Relaxed structures: I4/mmm Pt2Si(100) on P4/mbm KAlF4(102)

5 cells of Pt2Si(100) on 2 of KAlF4(102), with [02-1] along [010]; the film is strained by +3.8% and −4.2% in the plane and +1.0% along its normal. The learned potential PET-MAD placed the film on the substrate, for up to three pairs of terminations. DFT then relaxed up to 6 Å on each side of the interface, with the rest of the substrate held and the rest of the film rigid, and the same atoms of each slab alone.

The interface (28 Al, 112 F, 28 K, 60 Pt and 30 Si atoms), relaxed in r2SCAN+rVV10:
258
Lattice="-9.9631 0 0 -4.9816 -11.6948 0 0 0 44.8" pbc="T T F"
F -7.457 -3.991 6.535
F -2.476 -3.991 6.535
K -7.376 -1.331 7.033
K -2.395 -1.331 7.033
F -9.841 -1.836 7.54
F -4.859 -1.836 7.54
F -8.647 -6.101 7.782
F -3.666 -6.101 7.782
Al -7.631 -4.729 8.039
Al -2.649 -4.729 8.039
F -12.584 -10.836 8.796
F -7.603 -10.836 8.796
F -6.534 -3.269 8.779
F -1.553 -3.269 8.779
F -11.525 -5.708 8.934
F -6.543 -5.708 8.934
F -8.92 -3.871 8.941
F -3.938 -3.871 8.941
K -12.475 -8.238 9.089
K -7.494 -8.238 9.089
Al -10.002 -2.348 9.204
Al -5.021 -2.348 9.204
F -8.483 -1.405 9.611
F -3.502 -1.405 9.611
F -6.011 -0.872 9.62
F -1.029 -0.872 9.62
F -9.928 -8.593 10.2
F -4.946 -8.593 10.2
Al -7.481 -0.028 10.308
Al -2.499 -0.028 10.308
K -9.9 -6.006 10.737
K -4.918 -6.006 10.737
F -13.966 -10.91 10.948
F -8.985 -10.91 10.948
F -10.104 -2.893 10.855
F -5.123 -2.893 10.855
F -11.468 -10.389 11.095
F -6.487 -10.389 11.095
F -12.442 -6.439 11.54
F -7.46 -6.439 11.54
Al -9.955 -9.571 11.681
Al -4.974 -9.571 11.681
K -7.497 -3.638 11.753
K -2.515 -3.638 11.753
F -7.361 -0.933 11.829
F -2.38 -0.933 11.829
F -13.405 -8.715 12.212
F -8.424 -8.715 12.212
F -10.929 -8.236 12.497
F -5.947 -8.236 12.497
F -9.963 -4.355 12.835
F -4.982 -4.355 12.835
Al -12.454 -7.403 13.037
Al -7.472 -7.403 13.037
K -9.963 -1.556 13.037
K -4.982 -1.556 13.037
F -9.963 -10.451 13.239
F -4.982 -10.451 13.239
F -9.018 -6.598 13.532
F -4.037 -6.598 13.532
F -11.509 -6.086 13.847
F -6.527 -6.086 13.847
F -7.472 -2.233 14.139
F -2.491 -2.233 14.139
K -12.454 -11.129 14.342
K -7.472 -11.129 14.342
Al -9.963 -5.281 14.342
Al -4.982 -5.281 14.342
F -12.454 -8.329 14.544
F -7.472 -8.329 14.544
F -8.417 -4.476 14.836
F -3.436 -4.476 14.836
F -10.908 -3.964 15.151
F -5.926 -3.964 15.151
F -9.963 -0.111 15.444
F -4.982 -0.111 15.444
K -9.963 -9.007 15.646
K -4.982 -9.007 15.646
Al -7.472 -3.159 15.646
Al -2.491 -3.159 15.646
F -9.963 -6.207 15.848
F -4.982 -6.207 15.848
F -9.018 -2.354 16.141
F -4.037 -2.354 16.141
F -6.527 -1.842 16.456
F -1.546 -1.842 16.456
F -12.454 -9.684 16.748
F -7.472 -9.684 16.748
K -12.454 -6.885 16.95
K -7.472 -6.885 16.95
Al -9.963 -1.037 16.95
Al -4.982 -1.037 16.95
F -7.472 -4.085 17.152
F -2.491 -4.085 17.152
F -8.417 -0.232 17.445
F -3.436 -0.232 17.445
F -10.908 -11.415 17.76
F -5.926 -11.415 17.76
F -9.963 -7.562 18.052
F -4.982 -7.562 18.052
Al -12.454 -10.61 18.255
Al -7.472 -10.61 18.255
K -9.963 -4.763 18.255
K -4.982 -4.763 18.255
F -9.963 -1.963 18.457
F -4.982 -1.963 18.457
F -14 -9.805 18.749
F -9.018 -9.805 18.749
F -11.509 -9.293 19.064
F -6.527 -9.293 19.064
F -7.472 -5.44 19.357
F -2.491 -5.44 19.357
Al -9.963 -8.488 19.559
Al -4.982 -8.488 19.559
K -7.472 -2.64 19.559
K -2.491 -2.64 19.559
F -12.451 -11.53 19.739
F -7.468 -11.514 19.747
F -8.437 -7.659 20.11
F -3.454 -7.665 20.111
F -10.914 -7.178 20.381
F -5.926 -7.17 20.373
F -9.828 -3.271 20.719
F -4.864 -3.265 20.743
K -9.982 -0.559 20.797
K -4.992 -0.56 20.817
Al -12.442 -6.32 20.916
Al -7.447 -6.324 20.912
F -9.96 -9.457 21.051
F -4.992 -9.465 21.057
F -8.964 -5.508 21.486
F -3.985 -5.497 21.49
F -11.462 -4.971 21.619
F -6.489 -4.968 21.633
F -2.581 -1.305 21.688
K -12.413 -9.889 21.832
F -7.551 -1.221 21.776
K -7.46 -9.91 21.948
Al -9.951 -4.159 22.239
Al -4.98 -4.161 22.266
F -12.395 -7.291 22.403
F -7.408 -7.295 22.4
F -8.478 -3.289 22.917
F -3.504 -3.306 22.94
F -10.947 -2.777 22.933
F -5.955 -2.759 22.963
Al -2.507 -1.839 23.343
Al -7.47 -1.84 23.407
K -9.937 -7.56 23.561
F -1.393 -0.292 23.575
F -9.291 -10.086 23.72
K -4.987 -7.62 23.75
F -10.069 -5.04 23.743
F -3.997 -0.82 23.663
F -13.943 -10.14 23.778
F -5.103 -5.05 23.765
F -8.999 -0.907 23.811
F -6.425 -0.292 23.773
Al -5.091 -11.204 24.538
Al -10.043 -11.301 24.673
F -6.144 -9.886 24.905
F -7.312 -2.373 25.048
F -2.354 -2.275 25.004
K -9.849 -3.077 25.414
F -10.967 -10.154 25.562
K -4.833 -3.204 25.64
F -4.603 -0.582 26.011
F -9.908 -0.278 26.046
Pt -11.278 -9.62 28.339
Si -5.715 -7.43 28.268
Pt -3.284 -7.354 28.349
Si -2.725 -5.032 28.313
Si -8.809 -9.697 28.414
Pt -6.34 -9.702 28.381
Pt -8.096 -7.493 28.404
Pt -5.066 -5.201 28.426
Pt -10.338 -4.835 28.444
Pt -2.238 -2.706 28.436
Pt -4.362 -0.294 28.369
Pt -9.338 -0.177 28.387
Pt -7.464 -2.442 28.476
Si -6.829 -0.214 28.481
Si -9.812 -2.553 28.613
Si -6.237 -3.836 30.127
Si -9.226 -6.174 30.169
Si -5.354 -10.779 30.331
Si -12.275 -8.471 30.285
Si -3.348 -1.492 30.267
Pt -12.817 -10.796 30.388
Pt -7.86 -10.821 30.387
Pt -9.795 -8.492 30.361
Pt -4.813 -8.459 30.365
Pt -11.74 -6.151 30.375
Pt -6.747 -6.183 30.358
Pt -8.708 -3.856 30.421
Pt -3.772 -3.855 30.385
Pt -5.796 -1.464 30.392
Pt -0.872 -1.401 30.432
Pt -6.329 -9.656 32.34
Pt -11.308 -9.615 32.336
Pt -8.307 -7.278 32.325
Pt -3.308 -7.333 32.338
Pt -10.253 -5.021 32.342
Pt -5.306 -4.946 32.341
Pt -7.256 -2.678 32.347
Si -9.766 -2.641 32.349
Si -8.822 -9.645 32.364
Si -5.805 -7.298 32.36
Si -2.79 -4.973 32.36
Pt -2.322 -2.609 32.356
Pt -9.303 -0.252 32.36
Si -6.812 -0.302 32.361
Pt -4.318 -0.324 32.36
Pt -12.761 -10.857 34.336
Pt -7.815 -10.781 34.335
Si -5.306 -10.82 34.337
Si -12.28 -8.481 34.337
Pt -9.772 -8.518 34.336
Pt -4.826 -8.442 34.335
Pt -6.784 -6.179 34.336
Pt -11.8 -6.103 34.335
Si -9.291 -6.142 34.337
Pt -8.811 -3.764 34.335
Si -6.302 -3.803 34.337
Pt -3.795 -3.841 34.336
Si -3.313 -1.464 34.337
Pt -0.806 -1.502 34.336
Pt -5.822 -1.425 34.335
Pt -6.306 -9.659 36.288
Pt -11.281 -9.645 36.289
Pt -8.292 -7.306 36.289
Pt -3.317 -7.321 36.288
Pt -10.291 -4.982 36.288
Pt -5.303 -4.967 36.289
Pt -7.302 -2.643 36.288
Pt -2.314 -2.628 36.289
Pt -9.289 -0.289 36.289
Pt -4.313 -0.304 36.288
Si -8.793 -9.654 36.436
Si -5.804 -7.315 36.436
Si -2.815 -4.976 36.436
Si -9.79 -2.637 36.436
Si -6.801 -0.298 36.436
Pt -7.726 -10.869 38.273
Pt -12.848 -10.775 38.273
Si -5.306 -10.822 38.277
Si -12.28 -8.483 38.277
Pt -4.737 -8.53 38.273
Pt -9.859 -8.436 38.273
Pt -11.711 -6.191 38.273
Si -9.291 -6.145 38.277
Pt -6.87 -6.097 38.273
Pt -8.723 -3.852 38.273
Si -6.302 -3.805 38.277
Pt -3.881 -3.758 38.273
Pt -5.734 -1.513 38.273
Si -3.313 -1.467 38.277
Pt -0.892 -1.419 38.273

The strained slab of I4/mmm Pt2Si(100) alone (60 Pt and 30 Si atoms), relaxed in r2SCAN+rVV10:
90
Lattice="-9.9631 0 0 -4.9816 -11.6948 0 0 0 23.04" pbc="T T F"
Pt -11.189 -9.708 6.586
Si -8.781 -9.648 6.563
Pt -6.374 -9.588 6.585
Pt -8.201 -7.367 6.586
Si -5.792 -7.309 6.563
Pt -3.384 -7.253 6.584
Pt -5.209 -5.03 6.586
Si -2.8 -4.974 6.562
Pt -10.353 -4.917 6.584
Pt -2.216 -2.696 6.587
Si -9.773 -2.636 6.563
Pt -7.365 -2.576 6.584
Pt -9.193 -0.356 6.587
Si -6.787 -0.294 6.563
Pt -4.38 -0.233 6.585
Si -5.294 -10.818 8.423
Si -12.269 -8.479 8.424
Si -9.278 -6.14 8.427
Si -6.288 -3.801 8.425
Si -3.299 -1.462 8.421
Pt -12.764 -10.821 8.564
Pt -7.787 -10.815 8.564
Pt -9.775 -8.482 8.564
Pt -4.799 -8.476 8.565
Pt -11.772 -6.138 8.564
Pt -6.785 -6.143 8.564
Pt -8.782 -3.799 8.565
Pt -3.795 -3.804 8.564
Pt -5.793 -1.459 8.565
Pt -0.807 -1.466 8.564
Pt -6.283 -9.678 10.521
Pt -11.283 -9.614 10.521
Si -8.783 -9.647 10.536
Pt -8.293 -7.275 10.521
Si -5.794 -7.307 10.536
Pt -3.294 -7.339 10.521
Pt -10.268 -5 10.521
Si -2.804 -4.968 10.536
Pt -5.304 -4.936 10.521
Pt -7.279 -2.661 10.521
Si -9.778 -2.629 10.536
Pt -2.315 -2.597 10.521
Pt -9.29 -0.258 10.521
Si -6.79 -0.29 10.536
Pt -4.29 -0.323 10.521
Pt -12.751 -10.853 12.512
Pt -7.804 -10.777 12.511
Si -5.295 -10.816 12.513
Si -12.27 -8.477 12.513
Pt -9.762 -8.514 12.512
Pt -4.815 -8.438 12.511
Pt -6.773 -6.175 12.512
Pt -11.79 -6.099 12.511
Si -9.281 -6.138 12.513
Pt -8.801 -3.76 12.511
Si -6.292 -3.799 12.513
Pt -3.784 -3.836 12.512
Si -3.303 -1.46 12.513
Pt -0.795 -1.497 12.512
Pt -5.812 -1.421 12.511
Pt -6.295 -9.655 14.464
Pt -11.271 -9.641 14.465
Pt -8.282 -7.302 14.465
Pt -3.306 -7.316 14.464
Pt -10.28 -4.977 14.464
Pt -5.293 -4.963 14.465
Pt -7.291 -2.638 14.464
Pt -2.304 -2.624 14.465
Pt -9.278 -0.285 14.465
Pt -4.302 -0.299 14.464
Si -8.783 -9.649 14.612
Si -5.794 -7.31 14.612
Si -2.805 -4.971 14.612
Si -9.779 -2.632 14.612
Si -6.79 -0.294 14.612
Pt -7.715 -10.865 16.449
Pt -12.837 -10.771 16.449
Pt -4.727 -8.526 16.449
Pt -9.848 -8.432 16.449
Pt -11.701 -6.187 16.449
Pt -6.859 -6.093 16.449
Pt -8.712 -3.848 16.449
Pt -3.87 -3.754 16.449
Pt -5.723 -1.509 16.449
Pt -0.881 -1.415 16.449
Si -5.295 -10.818 16.453
Si -12.269 -8.479 16.453
Si -9.28 -6.14 16.453
Si -6.291 -3.801 16.453
Si -3.302 -1.462 16.453

The interface (28 Al, 112 F, 28 K, 60 Pt and 30 Si atoms), relaxed in r2SCAN+rVV10:
258
Lattice="-9.9631 0 0 -4.9816 -11.6948 0 0 0 46.08" pbc="T T F"
F -7.379 -4.062 7.119
F -2.397 -4.062 7.119
K -7.658 -1.399 7.624
K -2.676 -1.399 7.624
F -10.196 -1.597 8.294
F -5.214 -1.597 8.294
F -11.023 -5.771 8.723
F -6.042 -5.771 8.723
Al -7.383 -4.688 8.687
Al -2.402 -4.688 8.687
F -8.854 -3.554 9.087
F -3.873 -3.554 9.087
F -8.329 -5.908 9.448
F -3.347 -5.908 9.448
F -12.354 -10.893 9.479
F -7.372 -10.893 9.479
F -6.479 -3.446 9.663
F -1.497 -3.446 9.663
K -12.41 -8.303 9.852
K -7.428 -8.303 9.852
Al -9.956 -2.339 9.863
Al -4.975 -2.339 9.863
F -8.484 -1.313 10.196
F -3.503 -1.313 10.196
F -6 -1.047 10.64
F -1.019 -1.047 10.64
F -9.962 -8.557 10.884
F -4.981 -8.557 10.884
Al -7.47 -0.035 11.017
Al -2.489 -0.035 11.017
K -10.019 -5.922 11.259
K -5.038 -5.922 11.259
F -9.761 -3.095 11.426
F -4.779 -3.095 11.426
F -13.955 -10.821 11.513
F -8.974 -10.821 11.513
F -11.462 -10.413 11.83
F -6.481 -10.413 11.83
F -12.461 -6.441 12.198
F -7.479 -6.441 12.198
Al -9.952 -9.553 12.352
Al -4.97 -9.553 12.352
K -7.436 -3.676 12.523
K -2.455 -3.676 12.523
F -7.558 -0.897 12.569
F -2.577 -0.897 12.569
F -13.397 -8.719 12.878
F -8.416 -8.719 12.878
F -10.926 -8.231 13.176
F -5.944 -8.231 13.176
F -9.963 -4.355 13.496
F -4.982 -4.355 13.496
Al -12.454 -7.403 13.698
Al -7.472 -7.403 13.698
K -9.963 -1.556 13.698
K -4.982 -1.556 13.698
F -9.963 -10.451 13.9
F -4.982 -10.451 13.9
F -9.018 -6.598 14.193
F -4.037 -6.598 14.193
F -11.509 -6.086 14.508
F -6.527 -6.086 14.508
F -7.472 -2.233 14.8
F -2.491 -2.233 14.8
K -12.454 -11.129 15.002
K -7.472 -11.129 15.002
Al -9.963 -5.281 15.002
Al -4.982 -5.281 15.002
F -12.454 -8.329 15.205
F -7.472 -8.329 15.205
F -8.417 -4.476 15.497
F -3.436 -4.476 15.497
F -10.908 -3.964 15.812
F -5.926 -3.964 15.812
F -9.963 -0.111 16.105
F -4.982 -0.111 16.105
K -9.963 -9.007 16.307
K -4.982 -9.007 16.307
Al -7.472 -3.159 16.307
Al -2.491 -3.159 16.307
F -9.963 -6.207 16.509
F -4.982 -6.207 16.509
F -9.018 -2.354 16.802
F -4.037 -2.354 16.802
F -6.527 -1.842 17.116
F -1.546 -1.842 17.116
F -12.454 -9.684 17.409
F -7.472 -9.684 17.409
K -12.454 -6.885 17.611
K -7.472 -6.885 17.611
Al -9.963 -1.037 17.611
Al -4.982 -1.037 17.611
F -7.472 -4.085 17.813
F -2.491 -4.085 17.813
F -8.417 -0.232 18.106
F -3.436 -0.232 18.106
F -10.908 -11.415 18.421
F -5.926 -11.415 18.421
F -9.963 -7.562 18.713
F -4.982 -7.562 18.713
Al -12.454 -10.61 18.915
Al -7.472 -10.61 18.915
K -9.963 -4.763 18.915
K -4.982 -4.763 18.915
F -9.963 -1.963 19.117
F -4.982 -1.963 19.117
F -14 -9.805 19.41
F -9.018 -9.805 19.41
F -11.509 -9.293 19.725
F -6.527 -9.293 19.725
F -7.472 -5.44 20.018
F -2.491 -5.44 20.018
Al -9.963 -8.488 20.22
Al -4.982 -8.488 20.22
K -7.472 -2.64 20.22
K -2.491 -2.64 20.22
F -12.453 -11.517 20.403
F -7.481 -11.542 20.396
F -8.435 -7.662 20.743
F -3.459 -7.656 20.732
F -10.914 -7.181 21.049
F -5.928 -7.178 21.046
F -10 -3.297 21.335
F -5.09 -3.289 21.335
K -9.925 -0.517 21.372
K -4.957 -0.548 21.433
Al -12.46 -6.341 21.557
Al -7.46 -6.337 21.564
F -9.966 -9.454 21.709
F -4.972 -9.452 21.731
F -8.979 -5.494 22.082
F -4.001 -5.465 22.057
F -11.475 -5.061 22.364
F -6.501 -5.052 22.393
F -7.343 -1.238 22.369
K -7.55 -9.957 22.61
F -2.312 -1.02 22.575
K -12.373 -10.02 22.755
Al -9.969 -4.17 22.873
Al -4.989 -4.149 22.882
F -12.472 -7.336 23.028
F -7.474 -7.334 23.035
F -3.527 -3.111 23.231
F -8.508 -3.199 23.361
F -10.994 -2.881 23.656
F -5.972 -2.851 23.745
K -9.968 -7.505 24.026
Al -7.471 -1.84 24.003
K -4.946 -7.619 24.127
Al -2.488 -1.884 24.098
F -9.006 -0.693 24.114
F -10.215 -10.034 24.397
F -9.923 -5.025 24.396
F -4.881 -5.027 24.384
F -3.921 -0.722 24.407
F -6.44 -0.415 24.509
F -5.993 -10.025 24.591
F -1.351 -0.721 24.924
F -13.567 -10.103 25.094
Al -4.919 -11.235 25.183
Al -9.957 -11.414 25.416
F -2.751 -2.697 25.606
F -7.668 -2.4 25.618
K -10.092 -3.093 26.117
F -8.848 -10.552 26.402
K -5.183 -3.382 26.396
F -5.452 -0.789 26.696
F -9.736 -0.123 26.769
Si -4.265 -7.731 28.968
Si -7.201 -5.273 29.017
Pt -13.588 -9.997 29.1
Si -11.11 -9.973 29.128
Pt -8.646 -9.869 29.057
Pt -11.861 -7.79 29.135
Pt -6.682 -7.616 29.073
Pt -7.672 -2.936 29.139
Pt -5.55 -0.557 29.081
Pt -0.603 -0.437 29.104
Pt -4.875 -5.495 29.155
Pt -9.531 -5.057 29.16
Pt -2.442 -2.678 29.196
Si -3.095 -0.459 29.176
Si -10.059 -2.787 29.289
Si -10.685 -6.422 30.817
Si -3.68 -4.091 30.797
Si -7.65 -8.721 31
Si -6.571 -1.749 30.97
Pt -12.055 -11.089 31.104
Si -14.563 -11.045 31.057
Pt -7.096 -11.042 31.107
Pt -10.123 -8.741 31.075
Pt -5.14 -8.726 31.087
Pt -8.172 -6.401 31.094
Pt -3.185 -6.434 31.079
Pt -11.169 -4.097 31.133
Pt -6.148 -4.103 31.091
Pt -9.056 -1.662 31.147
Pt -4.125 -1.718 31.108
Pt -11.585 -7.522 33.043
Pt -13.582 -9.913 33.059
Si -11.088 -9.895 33.075
Pt -8.601 -9.865 33.055
Pt -6.637 -7.587 33.055
Si -4.133 -7.546 33.069
Pt -9.645 -5.269 33.062
Si -7.136 -5.228 33.065
Pt -4.617 -5.184 33.054
Si -10.121 -2.896 33.066
Pt -7.601 -2.862 33.07
Pt -2.667 -2.924 33.065
Pt -5.624 -0.58 33.073
Si -3.131 -0.551 33.073
Pt -0.634 -0.509 33.075
Si -14.592 -11.071 35.058
Pt -7.138 -11.109 35.057
Pt -12.084 -11.033 35.058
Pt -10.126 -8.771 35.057
Si -7.618 -8.732 35.058
Pt -5.11 -8.694 35.058
Si -10.607 -6.393 35.058
Pt -8.099 -6.355 35.058
Pt -3.152 -6.432 35.057
Pt -6.141 -4.093 35.057
Si -3.632 -4.054 35.058
Pt -11.088 -4.016 35.058
Pt -9.13 -1.754 35.057
Si -6.621 -1.715 35.058
Pt -4.113 -1.677 35.058
Pt -13.593 -9.906 37.011
Pt -8.617 -9.892 37.01
Pt -11.606 -7.553 37.01
Pt -6.619 -7.567 37.011
Pt -9.607 -5.228 37.011
Pt -4.632 -5.214 37.01
Pt -7.621 -2.875 37.01
Pt -2.633 -2.889 37.011
Pt -5.622 -0.55 37.011
Pt -0.647 -0.536 37.01
Si -11.105 -9.898 37.158
Si -4.13 -7.559 37.158
Si -7.12 -5.22 37.158
Si -10.108 -2.881 37.158
Si -3.134 -0.542 37.158
Si -14.591 -11.068 38.998
Pt -12.17 -11.116 38.995
Pt -7.049 -11.021 38.995
Pt -5.196 -8.777 38.995
Pt -10.038 -8.682 38.995
Si -7.617 -8.729 38.998
Si -10.606 -6.39 38.998
Pt -8.185 -6.438 38.995
Pt -3.063 -6.343 38.995
Pt -11.174 -4.099 38.995
Si -3.632 -4.051 38.998
Pt -6.053 -4.004 38.995
Pt -4.2 -1.76 38.995
Pt -9.041 -1.665 38.995
Si -6.621 -1.712 38.998
